Relaxed structures from a DFT study of an adlayer of CHC on Mo(321)

They can include metastable forms and reference structures, such as a clean host or a free molecule. Learned potentials proposed many of the starting structures, and made any amorphous part.

A slab (C16H8Mo66), relaxed in rev-vdW-DF2 with the first 30 atoms held:
90
Lattice="9.9571 0 0 -1.9914 11.1768 0 0 0 27.5" pbc="T T F"
Mo 0 0 6
Mo 7.966 1.863 6
Mo 5.974 3.726 6
Mo 3.983 5.588 6
Mo 1.991 7.451 6
Mo 0 9.314 6
Mo 2.987 0.532 6.841
Mo 0.996 2.395 6.841
Mo 8.961 4.258 6.841
Mo 6.97 6.121 6.841
Mo 4.978 7.983 6.841
Mo 2.987 9.846 6.841
Mo 5.974 1.065 7.683
Mo 3.983 2.927 7.683
Mo 1.991 4.79 7.683
Mo 0 6.653 7.683
Mo 7.966 8.516 7.683
Mo 5.974 10.379 7.683
Mo 8.961 1.597 8.525
Mo 6.97 3.46 8.525
Mo 4.978 5.322 8.525
Mo 2.987 7.185 8.525
Mo 0.996 9.048 8.525
Mo -0.996 10.911 8.525
Mo 3.983 0.266 9.366
Mo 1.991 2.129 9.366
Mo 0 3.992 9.366
Mo 7.966 5.854 9.366
Mo 5.974 7.717 9.366
Mo 3.983 9.58 9.366
Mo 6.954 0.797 10.129
Mo 4.981 2.669 10.22
Mo 2.98 4.525 10.181
Mo 0.995 6.369 10.159
Mo 6.968 10.102 10.199
Mo -0.997 8.268 10.254
Mo 0.051 1.296 11.013
Mo 4.029 6.903 11.034
Mo 8.001 3.193 11.078
Mo 6.011 5.056 11.052
Mo 2.027 8.775 11.078
Mo 0.02 10.635 11.077
Mo 3.016 1.818 11.925
Mo 1.024 3.675 11.948
Mo -0.947 5.562 11.902
Mo 7 7.409 11.942
Mo 5.021 9.291 11.899
Mo 3.013 11.164 11.897
Mo 7.94 0.552 12.595
Mo 6.021 2.316 12.683
Mo 4.026 4.201 12.744
Mo 2.064 6.14 12.693
Mo 0.056 7.883 12.702
Mo 7.989 9.896 12.922
Mo 9.061 2.825 13.561
Mo 3.089 8.549 13.612
Mo 6.894 4.664 13.665
Mo 0.931 10.281 13.659
Mo 1.147 1.107 13.838
Mo 5.016 6.661 13.767
C 9.158 0.468 14.286
Mo 3.935 1.682 14.427
C 5.256 3.329 14.398
Mo 2.044 3.771 14.387
Mo -0.12 5.384 14.353
Mo 7.908 7.23 14.383
C -0.677 8.864 14.434
Mo 5.938 9.365 14.381
Mo 3.857 11.076 14.374
C 2.995 6.703 14.522
C 4.971 4.664 14.777
C -0.768 10.163 14.934
C 7.923 0.326 14.96
C 1.979 5.843 14.98
C 8.409 4.01 15.061
C 2.451 9.681 15.122
C 5.896 7.446 15.371
C 1.914 1.883 15.478
C 7.994 5.259 15.559
H 1.152 6.422 15.557
C 2.03 10.911 15.607
H 7.686 1.054 15.762
H 4.589 4.86 15.787
H -1.165 10.401 15.925
C 2.816 2.642 16.123
C 6.728 8.256 16.061
H 7.604 5.403 16.575
H 1.595 11.062 16.603
H 3.04 2.935 17.148
H 6.994 8.447 17.1

A slab (C20H10Mo66), relaxed in rev-vdW-DF2 with the first 30 atoms held:
96
Lattice="9.9571 0 0 -1.9914 11.1768 0 0 0 27.5" pbc="T T F"
Mo 0 0 6
Mo 7.966 1.863 6
Mo 5.974 3.726 6
Mo 3.983 5.588 6
Mo 1.991 7.451 6
Mo 0 9.314 6
Mo 2.987 0.532 6.841
Mo 0.996 2.395 6.841
Mo 8.961 4.258 6.841
Mo 6.97 6.121 6.841
Mo 4.978 7.983 6.841
Mo 2.987 9.846 6.841
Mo 5.974 1.065 7.683
Mo 3.983 2.927 7.683
Mo 1.991 4.79 7.683
Mo 0 6.653 7.683
Mo 7.966 8.516 7.683
Mo 5.974 10.379 7.683
Mo 8.961 1.597 8.525
Mo 6.97 3.46 8.525
Mo 4.978 5.322 8.525
Mo 2.987 7.185 8.525
Mo 0.996 9.048 8.525
Mo -0.996 10.911 8.525
Mo 3.983 0.266 9.366
Mo 1.991 2.129 9.366
Mo 0 3.992 9.366
Mo 7.966 5.854 9.366
Mo 5.974 7.717 9.366
Mo 3.983 9.58 9.366
Mo 6.974 0.782 10.139
Mo 0.999 6.371 10.139
Mo 4.955 2.66 10.193
Mo 2.998 4.533 10.23
Mo -1.02 8.248 10.193
Mo 6.981 10.121 10.23
Mo 7.984 3.18 10.995
Mo 2.01 8.768 10.995
Mo 0.028 1.328 11.103
Mo 6.009 5.068 11.051
Mo 4.011 6.917 11.103
Mo 0.035 10.657 11.051
Mo 1.002 3.705 11.882
Mo -0.982 5.555 11.9
Mo 4.985 9.294 11.882
Mo 3.001 11.144 11.9
Mo 3 1.908 11.968
Mo 6.982 7.497 11.968
Mo 6.101 2.262 12.623
Mo 0.127 7.85 12.623
Mo 7.964 0.44 12.705
Mo 1.989 6.029 12.705
Mo 4.115 4.239 12.815
Mo 8.098 9.827 12.815
Mo 8.861 2.997 13.584
Mo 6.925 4.862 13.556
Mo 2.887 8.585 13.584
Mo 0.951 10.451 13.556
Mo 0.988 1.061 13.807
Mo 4.971 6.65 13.807
C 5.473 3.405 14.276
C 3.232 5.451 14.327
C -0.501 8.994 14.276
C 7.215 11.04 14.328
Mo -0.242 5.355 14.438
Mo 3.741 10.944 14.438
Mo 3.966 1.919 14.474
Mo 7.949 7.507 14.474
C 6.795 2.982 14.625
Mo 1.845 3.708 14.565
C 0.821 8.57 14.625
Mo 5.828 9.297 14.565
C 7.96 0.222 14.936
C 1.986 5.809 14.936
C 0.279 2.3 15.135
C 4.262 7.889 15.134
C 3.982 0.056 15.364
C 2.633 0.376 15.434
C 7.965 5.644 15.364
C 6.616 5.965 15.434
H 6.991 2.607 15.638
H 1.017 8.196 15.638
C -0.153 3.491 15.651
C 3.83 9.079 15.651
H 7.982 0.868 15.824
H 2.009 6.456 15.825
C 3.327 2.979 16.101
C 7.31 8.567 16.101
H 2.029 0.389 16.346
H 6.012 5.978 16.346
H -0.495 3.634 16.684
H 3.488 9.222 16.684
C 2.559 3.739 16.753
C 6.542 9.327 16.753
H 2.2 4.305 17.598
H 6.184 9.892 17.598

A slab (C20H10Mo66), relaxed in rev-vdW-DF2 with the first 30 atoms held:
96
Lattice="9.9571 0 0 -1.9914 11.1768 0 0 0 27.5" pbc="T T F"
Mo 0 0 6
Mo 7.966 1.863 6
Mo 5.974 3.726 6
Mo 3.983 5.588 6
Mo 1.991 7.451 6
Mo 0 9.314 6
Mo 2.987 0.532 6.841
Mo 0.996 2.395 6.841
Mo 8.961 4.258 6.841
Mo 6.97 6.121 6.841
Mo 4.978 7.983 6.841
Mo 2.987 9.846 6.841
Mo 5.974 1.065 7.683
Mo 3.983 2.927 7.683
Mo 1.991 4.79 7.683
Mo 0 6.653 7.683
Mo 7.966 8.516 7.683
Mo 5.974 10.379 7.683
Mo 8.961 1.597 8.525
Mo 6.97 3.46 8.525
Mo 4.978 5.322 8.525
Mo 2.987 7.185 8.525
Mo 0.996 9.048 8.525
Mo -0.996 10.911 8.525
Mo 3.983 0.266 9.366
Mo 1.991 2.129 9.366
Mo 0 3.992 9.366
Mo 7.966 5.854 9.366
Mo 5.974 7.717 9.366
Mo 3.983 9.58 9.366
Mo 6.979 0.792 10.135
Mo 4.947 2.659 10.195
Mo 0.997 6.379 10.177
Mo -1.021 8.234 10.15
Mo 6.983 10.126 10.211
Mo 2.989 4.546 10.269
Mo 7.988 3.185 10.999
Mo 2.017 8.755 10.986
Mo 0.031 1.347 11.091
Mo 6.013 5.063 11.06
Mo 4.006 6.913 11.124
Mo 0.043 10.657 11.057
Mo 5.048 9.31 11.832
Mo 1.017 3.728 11.894
Mo -0.964 5.564 11.934
Mo 3.012 11.133 11.915
Mo 2.999 1.883 11.967
Mo 6.969 7.467 11.955
Mo 6.099 2.245 12.62
Mo -0.058 7.97 12.597
Mo 7.997 0.457 12.726
Mo 8.017 9.819 12.676
Mo 4.111 4.212 12.83
Mo 1.961 6.189 12.877
Mo 1.002 10.276 13.509
Mo 8.889 2.961 13.585
Mo 6.932 4.827 13.558
Mo 3.153 8.629 13.558
Mo 1.06 0.953 13.787
Mo 4.989 6.606 13.819
C 1.327 7.971 14.22
C 5.465 3.356 14.286
C 7.305 10.972 14.323
C 3.276 5.42 14.373
Mo 3.959 1.84 14.456
Mo 1.845 3.675 14.528
Mo -0.254 5.308 14.501
Mo 8.038 7.447 14.493
Mo 5.921 9.275 14.539
Mo 3.816 10.942 14.47
C 6.791 2.943 14.628
C 0.1 8.279 14.826
C 8.062 0.189 14.941
C 2.061 5.705 15.05
C 0.328 2.238 15.076
C 4.363 7.864 15.18
C 1.989 11.128 15.295
C 2.62 0.27 15.37
C 7.929 5.585 15.366
C 6.588 5.946 15.424
H 6.998 2.553 15.633
C -0.128 3.415 15.629
H 0.044 9.078 15.586
C 3.943 9.062 15.679
H 8.111 0.825 15.836
H 2.031 6.355 15.931
C 3.301 2.875 16.089
C 7.42 8.552 16.097
H 2.061 0.273 16.314
H 6.009 5.967 16.353
H -0.463 3.511 16.671
H 3.592 9.222 16.705
C 2.563 3.623 16.776
C 6.665 9.311 16.761
H 2.186 4.192 17.609
H 6.296 9.883 17.596

A slab (C20H10Mo66), relaxed in rev-vdW-DF2 with the first 30 atoms held:
96
Lattice="9.9571 0 0 -1.9914 11.1768 0 0 0 27.5" pbc="T T F"
Mo 0 0 6
Mo 7.966 1.863 6
Mo 5.974 3.726 6
Mo 3.983 5.588 6
Mo 1.991 7.451 6
Mo 0 9.314 6
Mo 2.987 0.532 6.841
Mo 0.996 2.395 6.841
Mo 8.961 4.258 6.841
Mo 6.97 6.121 6.841
Mo 4.978 7.983 6.841
Mo 2.987 9.846 6.841
Mo 5.974 1.065 7.683
Mo 3.983 2.927 7.683
Mo 1.991 4.79 7.683
Mo 0 6.653 7.683
Mo 7.966 8.516 7.683
Mo 5.974 10.379 7.683
Mo 8.961 1.597 8.525
Mo 6.97 3.46 8.525
Mo 4.978 5.322 8.525
Mo 2.987 7.185 8.525
Mo 0.996 9.048 8.525
Mo -0.996 10.911 8.525
Mo 3.983 0.266 9.366
Mo 1.991 2.129 9.366
Mo 0 3.992 9.366
Mo 7.966 5.854 9.366
Mo 5.974 7.717 9.366
Mo 3.983 9.58 9.366
Mo 1.006 6.37 10.146
Mo 6.972 0.787 10.151
Mo 4.957 2.671 10.19
Mo 3.011 4.544 10.222
Mo -1.021 8.247 10.194
Mo 6.979 10.112 10.237
Mo 0.037 1.319 11.041
Mo 7.992 3.19 10.989
Mo 2.013 8.772 10.994
Mo 5.996 5.062 11.099
Mo 4.005 6.914 11.119
Mo 0.034 10.647 11.06
Mo 2.999 1.9 11.947
Mo 1.019 3.706 11.867
Mo -0.979 5.585 11.894
Mo 4.989 9.304 11.887
Mo 3.017 11.164 11.903
Mo 6.964 7.46 11.988
Mo 6.08 2.303 12.61
Mo 0.132 7.839 12.632
Mo 8.032 0.51 12.703
Mo 1.988 6.039 12.745
Mo 8.115 9.794 12.805
Mo 4.032 4.191 12.872
Mo 9.008 3.034 13.433
Mo 6.89 4.73 13.611
Mo 2.93 8.631 13.578
Mo 1.047 10.472 13.566
Mo 0.959 1.043 13.825
Mo 4.951 6.646 13.852
C 5.34 3.36 14.276
C -0.497 8.949 14.293
C 7.242 11.001 14.309
C 3.214 5.46 14.385
Mo 3.927 11.164 14.372
Mo 3.893 1.713 14.519
Mo -0.257 5.338 14.466
Mo 7.919 7.473 14.483
C 0.84 8.605 14.624
Mo 5.816 9.338 14.556
Mo 1.857 3.709 14.656
C 5.978 2.24 14.884
C 8.047 0.256 14.965
C 1.959 5.816 14.985
C 0.207 2.341 15.081
C 4.241 7.959 15.148
C 2.203 0.418 15.266
C 7.907 5.597 15.338
C 6.551 5.934 15.415
H 1.073 8.199 15.614
C 3.827 9.215 15.562
H 6.713 2.391 15.685
C -0.205 3.504 15.662
H 8.156 0.903 15.848
C 1.355 11.158 15.774
H 1.984 6.478 15.863
C 3.251 2.829 16.132
C 7.277 8.546 16.097
H 5.979 5.939 16.35
H 3.46 9.435 16.576
H 1.64 10.569 16.643
H -0.546 3.587 16.703
C 2.553 3.677 16.768
C 6.52 9.298 16.767
H 2.299 4.254 17.645
H 6.145 9.842 17.617

A slab (C20H10Mo66), relaxed in rev-vdW-DF2 with the first 30 atoms held:
96
Lattice="9.9571 0 0 -1.9914 11.1768 0 0 0 27.5" pbc="T T F"
Mo 0 0 6
Mo 7.966 1.863 6
Mo 5.974 3.726 6
Mo 3.983 5.588 6
Mo 1.991 7.451 6
Mo 0 9.314 6
Mo 2.987 0.532 6.841
Mo 0.996 2.395 6.841
Mo 8.961 4.258 6.841
Mo 6.97 6.121 6.841
Mo 4.978 7.983 6.841
Mo 2.987 9.846 6.841
Mo 5.974 1.065 7.683
Mo 3.983 2.927 7.683
Mo 1.991 4.79 7.683
Mo 0 6.653 7.683
Mo 7.966 8.516 7.683
Mo 5.974 10.379 7.683
Mo 8.961 1.597 8.525
Mo 6.97 3.46 8.525
Mo 4.978 5.322 8.525
Mo 2.987 7.185 8.525
Mo 0.996 9.048 8.525
Mo -0.996 10.911 8.525
Mo 3.983 0.266 9.366
Mo 1.991 2.129 9.366
Mo 0 3.992 9.366
Mo 7.966 5.854 9.366
Mo 5.974 7.717 9.366
Mo 3.983 9.58 9.366
Mo 6.975 0.785 10.142
Mo 0.999 6.37 10.14
Mo 4.954 2.66 10.194
Mo 2.997 4.532 10.23
Mo -1.021 8.247 10.192
Mo 6.983 10.123 10.229
Mo 7.983 3.181 10.995
Mo 2.009 8.769 10.993
Mo 0.037 10.659 11.049
Mo 0.028 1.328 11.107
Mo 6.007 5.071 11.056
Mo 4.009 6.916 11.102
Mo 0.999 3.706 11.884
Mo -0.987 5.557 11.905
Mo 4.98 9.3 11.858
Mo 3.001 11.15 11.902
Mo 2.998 1.908 11.969
Mo 6.985 7.499 11.975
Mo 6.105 2.26 12.627
Mo 0.13 7.846 12.624
Mo 7.974 0.443 12.718
Mo 1.988 6.025 12.708
Mo 4.11 4.23 12.815
Mo 8.112 9.827 12.804
Mo 8.858 2.999 13.59
Mo 6.923 4.866 13.558
Mo 2.892 8.596 13.582
Mo 0.955 10.458 13.554
Mo 0.974 1.051 13.822
Mo 4.946 6.634 13.808
C 5.477 3.404 14.281
C 3.222 5.448 14.334
C -0.478 8.985 14.269
C 7.219 11.017 14.346
Mo -0.255 5.367 14.445
Mo 3.752 10.95 14.448
Mo 3.966 1.922 14.479
Mo 7.947 7.546 14.496
Mo 5.808 9.268 14.46
C 6.799 2.979 14.629
Mo 1.829 3.705 14.568
C 0.854 8.573 14.612
C 1.973 5.801 14.942
C 7.967 0.174 14.962
C 0.266 2.3 15.143
C 4.259 7.886 15.141
C 3.984 0.057 15.367
C 2.633 0.376 15.435
C 7.948 5.674 15.361
C 6.592 5.973 15.417
H 6.997 2.6 15.641
H 1.046 8.205 15.629
C -0.165 3.497 15.652
C 3.851 9.079 15.658
H 1.998 6.447 15.83
H 7.988 0.792 15.872
C 3.318 2.979 16.102
C 6.986 8.846 16.12
H 2.03 0.391 16.348
H 5.987 5.978 16.33
H -0.51 3.641 16.683
H 3.534 9.234 16.697
C 2.545 3.732 16.755
C 7.971 8.475 16.788
H -1.243 8.278 17.539
H 2.185 4.293 17.603

A slab (C24H12Mo66), relaxed in rev-vdW-DF2 with the first 30 atoms held:
102
Lattice="9.9571 0 0 -1.9914 11.1768 0 0 0 27.5" pbc="T T F"
Mo 0 0 6
Mo 7.966 1.863 6
Mo 5.974 3.726 6
Mo 3.983 5.588 6
Mo 1.991 7.451 6
Mo 0 9.314 6
Mo 2.987 0.532 6.841
Mo 0.996 2.395 6.841
Mo 8.961 4.258 6.841
Mo 6.97 6.121 6.841
Mo 4.978 7.983 6.841
Mo 2.987 9.846 6.841
Mo 5.974 1.065 7.683
Mo 3.983 2.927 7.683
Mo 1.991 4.79 7.683
Mo 0 6.653 7.683
Mo 7.966 8.516 7.683
Mo 5.974 10.379 7.683
Mo 8.961 1.597 8.525
Mo 6.97 3.46 8.525
Mo 4.978 5.322 8.525
Mo 2.987 7.185 8.525
Mo 0.996 9.048 8.525
Mo -0.996 10.911 8.525
Mo 3.983 0.266 9.366
Mo 1.991 2.129 9.366
Mo 0 3.992 9.366
Mo 7.966 5.854 9.366
Mo 5.974 7.717 9.366
Mo 3.983 9.58 9.366
Mo 6.968 0.787 10.142
Mo 0.998 6.377 10.147
Mo 4.956 2.662 10.186
Mo 2.996 4.526 10.233
Mo -1.014 8.257 10.192
Mo 6.976 10.113 10.228
Mo 7.98 3.202 10.989
Mo 2.019 8.776 10.994
Mo 0.01 1.325 11.052
Mo 5.981 5.068 11.097
Mo 4.009 6.906 11.079
Mo 0.016 10.663 11.07
Mo 1.005 3.701 11.848
Mo 8.945 5.597 11.899
Mo 4.992 9.284 11.855
Mo 2.991 11.165 11.888
Mo 2.997 1.896 11.973
Mo 6.981 7.492 11.977
Mo 6.095 2.263 12.614
Mo 0.152 7.872 12.623
Mo 7.986 0.44 12.704
Mo 2.021 6.022 12.717
Mo 4.086 4.119 12.846
Mo 8.114 9.746 12.846
Mo 8.83 3.078 13.536
Mo 6.895 4.921 13.623
Mo 2.926 8.63 13.568
Mo 1.011 10.538 13.592
Mo 0.853 1.113 13.769
Mo 4.879 6.623 13.857
C 5.482 3.281 14.304
C 3.231 5.363 14.313
C -0.444 9.004 14.271
C 7.236 10.975 14.289
Mo -0.025 5.406 14.365
Mo 3.965 10.997 14.374
C 6.873 3.014 14.574
C 0.907 8.647 14.577
Mo 5.861 9.254 14.614
Mo 4.004 1.732 14.746
Mo 1.876 3.656 14.66
Mo 8.036 7.386 14.706
C 8.045 0.203 14.966
C 2.048 5.795 14.98
C 0.149 2.397 15.084
C 4.196 7.964 15.127
C 2.041 0.468 15.234
C 6.638 6.158 15.416
H 7.119 2.585 15.551
C -0.225 3.61 15.608
C 5.55 5.476 15.607
H 1.125 8.225 15.565
C 3.808 9.192 15.616
C 3.105 0.012 15.826
H 8.168 0.828 15.86
H 2.171 6.431 15.867
C 5.619 0.898 16.111
C -0.439 6.435 16.089
C 3.207 2.895 16.231
C 7.265 8.582 16.175
H 5.038 4.802 16.285
H -0.627 3.751 16.622
H 3.444 9.344 16.644
H 1.447 10.623 16.688
C 2.429 3.714 16.809
C 6.486 9.367 16.783
C -0.796 7.24 16.975
C 5.359 1.646 17.07
H 2.042 4.276 17.647
H 6.105 9.971 17.591
H -0.945 7.801 17.878
H 5.201 2.209 17.97

A slab (C24H12Mo66), relaxed in rev-vdW-DF2 with the first 30 atoms held:
102
Lattice="9.9571 0 0 -1.9914 11.1768 0 0 0 27.5" pbc="T T F"
Mo 0 0 6
Mo 7.966 1.863 6
Mo 5.974 3.726 6
Mo 3.983 5.588 6
Mo 1.991 7.451 6
Mo 0 9.314 6
Mo 2.987 0.532 6.841
Mo 0.996 2.395 6.841
Mo 8.961 4.258 6.841
Mo 6.97 6.121 6.841
Mo 4.978 7.983 6.841
Mo 2.987 9.846 6.841
Mo 5.974 1.065 7.683
Mo 3.983 2.927 7.683
Mo 1.991 4.79 7.683
Mo 0 6.653 7.683
Mo 7.966 8.516 7.683
Mo 5.974 10.379 7.683
Mo 8.961 1.597 8.525
Mo 6.97 3.46 8.525
Mo 4.978 5.322 8.525
Mo 2.987 7.185 8.525
Mo 0.996 9.048 8.525
Mo -0.996 10.911 8.525
Mo 3.983 0.266 9.366
Mo 1.991 2.129 9.366
Mo 0 3.992 9.366
Mo 7.966 5.854 9.366
Mo 5.974 7.717 9.366
Mo 3.983 9.58 9.366
Mo 6.97 0.79 10.142
Mo 0.995 6.378 10.142
Mo 4.953 2.656 10.194
Mo 2.991 4.535 10.23
Mo -1.022 8.244 10.194
Mo 6.974 10.123 10.23
Mo 7.975 3.185 11.007
Mo 5.992 5.063 11.022
Mo 2 8.773 11.007
Mo 0.018 10.651 11.022
Mo 0.02 1.319 11.097
Mo 4.004 6.907 11.097
Mo 0.991 3.704 11.883
Mo -0.987 5.56 11.887
Mo 4.973 9.292 11.883
Mo 2.996 11.148 11.887
Mo 3.002 1.916 11.968
Mo 6.985 7.504 11.969
Mo 6.071 2.248 12.643
Mo 0.097 7.837 12.643
Mo 7.958 0.435 12.701
Mo 1.984 6.024 12.701
Mo 4.11 4.19 12.83
Mo 8.093 9.778 12.83
Mo 6.93 4.918 13.497
Mo 0.956 10.505 13.496
Mo 8.854 2.967 13.564
Mo 2.879 8.556 13.564
Mo 0.964 1.056 13.775
Mo 4.947 6.645 13.775
C 5.512 3.409 14.304
C 3.242 5.422 14.301
C -0.462 8.998 14.303
C 7.225 11.01 14.301
C 6.879 3.053 14.544
Mo 1.818 3.724 14.538
Mo -0.256 5.373 14.547
C 0.905 8.642 14.544
Mo 5.801 9.312 14.538
Mo 3.727 10.961 14.547
Mo 3.979 1.966 14.713
Mo 7.962 7.553 14.715
C 7.988 0.236 14.916
C 2.014 5.825 14.916
C 0.26 2.303 15.105
C 4.243 7.892 15.105
C 7.809 5.499 15.282
C 1.835 11.088 15.281
C 2.564 0.404 15.476
C 6.547 5.993 15.478
H 7.114 2.69 15.553
H 1.139 8.279 15.553
C -0.162 3.48 15.659
C 3.821 9.068 15.659
H 8.044 0.869 15.808
H 2.07 6.457 15.808
C 5.584 1.041 16.21
C 3.166 3.088 16.194
C -0.39 6.63 16.209
C 7.149 8.676 16.194
H 1.927 0.28 16.358
H 5.91 5.869 16.36
H -0.476 3.6 16.705
H 3.507 9.188 16.705
C 2.394 3.867 16.806
C 6.378 9.457 16.806
C 5.28 1.903 17.053
C -0.694 7.493 17.051
H 1.95 4.479 17.573
H 5.933 10.068 17.573
H 5.143 2.574 17.878
H -0.831 8.164 17.877

A slab (C24H12Mo66), relaxed in rev-vdW-DF2 with the first 30 atoms held:
102
Lattice="9.9571 0 0 -1.9914 11.1768 0 0 0 27.5" pbc="T T F"
Mo 0 0 6
Mo 7.966 1.863 6
Mo 5.974 3.726 6
Mo 3.983 5.588 6
Mo 1.991 7.451 6
Mo 0 9.314 6
Mo 2.987 0.532 6.841
Mo 0.996 2.395 6.841
Mo 8.961 4.258 6.841
Mo 6.97 6.121 6.841
Mo 4.978 7.983 6.841
Mo 2.987 9.846 6.841
Mo 5.974 1.065 7.683
Mo 3.983 2.927 7.683
Mo 1.991 4.79 7.683
Mo 0 6.653 7.683
Mo 7.966 8.516 7.683
Mo 5.974 10.379 7.683
Mo 8.961 1.597 8.525
Mo 6.97 3.46 8.525
Mo 4.978 5.322 8.525
Mo 2.987 7.185 8.525
Mo 0.996 9.048 8.525
Mo -0.996 10.911 8.525
Mo 3.983 0.266 9.366
Mo 1.991 2.129 9.366
Mo 0 3.992 9.366
Mo 7.966 5.854 9.366
Mo 5.974 7.717 9.366
Mo 3.983 9.58 9.366
Mo 6.97 0.787 10.141
Mo 0.998 6.376 10.148
Mo 4.957 2.66 10.183
Mo 2.996 4.525 10.234
Mo -1.015 8.256 10.192
Mo 6.975 10.114 10.229
Mo 7.984 3.204 10.987
Mo 2.017 8.772 10.993
Mo 0.011 1.325 11.054
Mo 5.983 5.07 11.095
Mo 4.008 6.907 11.08
Mo 0.015 10.661 11.067
Mo 1.006 3.7 11.853
Mo 8.946 5.595 11.902
Mo 4.99 9.284 11.86
Mo 2.997 11.157 11.89
Mo 3.002 1.896 11.975
Mo 6.979 7.489 11.975
Mo 6.103 2.271 12.601
Mo 0.147 7.868 12.623
Mo 7.984 0.445 12.704
Mo 2.02 6.021 12.722
Mo 4.089 4.131 12.84
Mo 8.107 9.745 12.847
Mo 8.831 3.077 13.54
Mo 6.897 4.923 13.622
Mo 2.922 8.629 13.572
Mo 0.999 10.518 13.575
Mo 0.847 1.106 13.769
Mo 4.877 6.626 13.869
C 5.48 3.281 14.291
C 3.232 5.362 14.318
C -0.455 8.997 14.272
C 7.227 10.979 14.293
Mo -0.019 5.398 14.371
Mo 3.939 11.019 14.374
C 6.867 3.018 14.576
C 0.897 8.639 14.577
Mo 5.839 9.27 14.599
Mo 4.02 1.703 14.667
Mo 1.895 3.639 14.675
Mo 8.02 7.384 14.703
C 8.033 0.209 14.962
C 2.05 5.781 14.992
C 0.156 2.393 15.086
C 4.187 7.969 15.138
C 2.066 0.472 15.216
C 6.629 6.152 15.422
H 7.105 2.587 15.554
C -0.215 3.604 15.616
C 5.544 5.47 15.62
H 1.117 8.22 15.567
C 3.801 9.202 15.614
C 3.131 0.018 15.809
H 8.141 0.832 15.859
H 2.173 6.42 15.877
C -0.45 6.431 16.085
C 5.581 0.961 16.186
C 3.282 2.847 16.194
C 7.242 8.583 16.168
H 5.034 4.787 16.291
H -0.622 3.739 16.628
H 3.442 9.377 16.639
H 1.464 10.628 16.673
C 2.501 3.654 16.792
C 6.474 9.371 16.782
C -0.816 7.237 16.968
C 5.817 1.25 17.363
H 6.086 9.983 17.58
H 2.142 4.193 17.658
H -0.971 7.798 17.87
H 5.984 1.525 18.387

A slab (C26H13Mo66), relaxed in rev-vdW-DF2 with the first 30 atoms held:
105
Lattice="9.9571 0 0 -1.9914 11.1768 0 0 0 27.5" pbc="T T F"
Mo 0 0 6
Mo 7.966 1.863 6
Mo 5.974 3.726 6
Mo 3.983 5.588 6
Mo 1.991 7.451 6
Mo 0 9.314 6
Mo 2.987 0.532 6.841
Mo 0.996 2.395 6.841
Mo 8.961 4.258 6.841
Mo 6.97 6.121 6.841
Mo 4.978 7.983 6.841
Mo 2.987 9.846 6.841
Mo 5.974 1.065 7.683
Mo 3.983 2.927 7.683
Mo 1.991 4.79 7.683
Mo 0 6.653 7.683
Mo 7.966 8.516 7.683
Mo 5.974 10.379 7.683
Mo 8.961 1.597 8.525
Mo 6.97 3.46 8.525
Mo 4.978 5.322 8.525
Mo 2.987 7.185 8.525
Mo 0.996 9.048 8.525
Mo -0.996 10.911 8.525
Mo 3.983 0.266 9.366
Mo 1.991 2.129 9.366
Mo 0 3.992 9.366
Mo 7.966 5.854 9.366
Mo 5.974 7.717 9.366
Mo 3.983 9.58 9.366
Mo 6.956 0.798 10.139
Mo 6.944 10.129 10.146
Mo 4.943 2.684 10.209
Mo 2.989 4.512 10.249
Mo 1.012 6.396 10.196
Mo -0.995 8.246 10.18
Mo 7.979 3.204 11.001
Mo 0.021 10.656 10.987
Mo 0.007 1.343 11.052
Mo 5.98 5.056 11.066
Mo 2.01 8.766 11.072
Mo 4.009 6.89 11.156
Mo 1.013 3.709 11.901
Mo -0.953 5.593 11.869
Mo 7.017 7.485 11.91
Mo 4.976 9.304 11.859
Mo 3.033 11.168 11.879
Mo 3.005 1.853 12.03
Mo 6.058 2.28 12.637
Mo 7.957 9.811 12.58
Mo 7.942 0.502 12.672
Mo 2.035 6.006 12.762
Mo 0.126 7.934 12.787
Mo 4.125 4.141 12.959
Mo 8.895 3.031 13.491
Mo 7.037 4.924 13.537
Mo 1.027 10.485 13.53
Mo 0.851 0.941 13.7
Mo 3.013 8.568 13.716
Mo 5.09 6.67 13.77
C -0.758 9.356 14.196
C 7.139 10.999 14.208
C 1.429 7.28 14.337
C 5.512 3.262 14.394
C 2.855 5.18 14.444
Mo 8.021 7.484 14.432
Mo 5.896 9.292 14.549
Mo 3.922 10.991 14.515
C 6.901 3.101 14.585
Mo 1.797 3.377 14.62
C 7.974 0.248 14.929
Mo 4.045 1.855 14.868
Mo -0.135 5.37 14.907
C 4.064 5.34 15.015
C -0.569 10.495 14.999
C 0.129 2.204 15.052
C 0.299 7.469 15.124
C 4.379 7.859 15.2
C 1.852 11.141 15.344
C 7.943 5.55 15.395
C 2.099 9.793 15.376
H 7.252 2.674 15.53
C 6.679 6.036 15.476
C -0.157 3.369 15.747
H 8.171 0.874 15.806
C 4.186 9.019 15.865
H 4.383 4.933 15.976
H 0.272 8.124 15.998
C 7.422 8.538 16.065
H -0.464 10.519 16.09
H 1.838 9.179 16.245
C 5.751 0.989 16.25
C 3.07 2.818 16.327
H 6.092 6.136 16.392
C 6.707 9.345 16.718
H -0.419 3.324 16.816
C 2.261 3.636 16.851
C 0.199 5.825 16.935
H 3.94 9.212 16.913
C 5.479 1.797 17.15
H 1.801 4.303 17.567
H 6.384 9.936 17.561
H 5.314 2.427 18.003
C 0.354 6.15 18.108
H 0.484 6.426 19.136
